Relaxed crystal structures

BaVS3 (P63/mmc), relaxed in PBE:
{"group": "P6_3/mmc", "cell": {"a": 6.72, "c": 5.72}, "sites": [["Ba", "2c", "1/3", "2/3", 0.25], ["V", "2a", 0, 0, 0], ["S", "6h", 0.837, 0.674, 0.25]]}

TlVI3 (P63/mmc), relaxed in PBE:
{"group": "P6_3/mmc", "cell": {"a": 8.011, "c": 6.622}, "sites": [["Tl", "2c", "1/3", "2/3", 0.25], ["V", "2a", 0, 0, 0], ["I", "6h", 0.8353, 0.6706, 0.25]]}

BaVTe3 (P63/mmc), relaxed in PBE:
{"group": "P6_3/mmc", "cell": {"a": 7.537, "c": 6.4}, "sites": [["Ba", "2c", "1/3", "2/3", 0.25], ["V", "2a", 0, 0, 0], ["Te", "6h", 0.8299, 0.6598, 0.25]]}

CsVTe3 (P63/mmc), relaxed in PBE:
{"group": "P6_3/mmc", "cell": {"a": 8.236, "c": 6.183}, "sites": [["Cs", "2c", "1/3", "2/3", 0.25], ["V", "2a", 0, 0, 0], ["Te", "6h", 0.8456, 0.6912, 0.25]]}

LaVSe3 (Cmcm), relaxed in PBE:
{"group": "Cmcm", "cell": {"a": 6.784, "b": 12.383, "c": 5.511}, "sites": [["La", "4c", 0, 0.2972, 0.25], ["V", "4a", 0, 0, 0], ["Se", "4c", 0, 0.8254, 0.25], ["Se", "8g", 0.2344, 0.5922, 0.25]]}

BaVO3 (P63/mmc), relaxed in PBE:
{"group": "P6_3/mmc", "cell": {"a": 5.835, "c": 4.747}, "sites": [["Ba", "2c", "1/3", "2/3", 0.25], ["V", "2a", 0, 0, 0], ["O", "6h", 0.8479, 0.6958, 0.25]]}

PbVTe3 (Cmcm), relaxed in PBE:
{"group": "Cmcm", "cell": {"a": 7.814, "b": 14.605, "c": 5.964}, "sites": [["Pb", "4c", 0, 0.4278, 0.25], ["V", "4a", 0, 0, 0], ["Te", "4c", 0, 0.8509, 0.25], ["Te", "8g", 0.2487, 0.0911, 0.25]]}

SrVTe3 (P63/mmc), relaxed in PBE:
{"group": "P6_3/mmc", "cell": {"a": 7.445, "c": 6.323}, "sites": [["Sr", "2c", "1/3", "2/3", 0.25], ["V", "2a", 0, 0, 0], ["Te", "6h", 0.8274, 0.6548, 0.25]]}
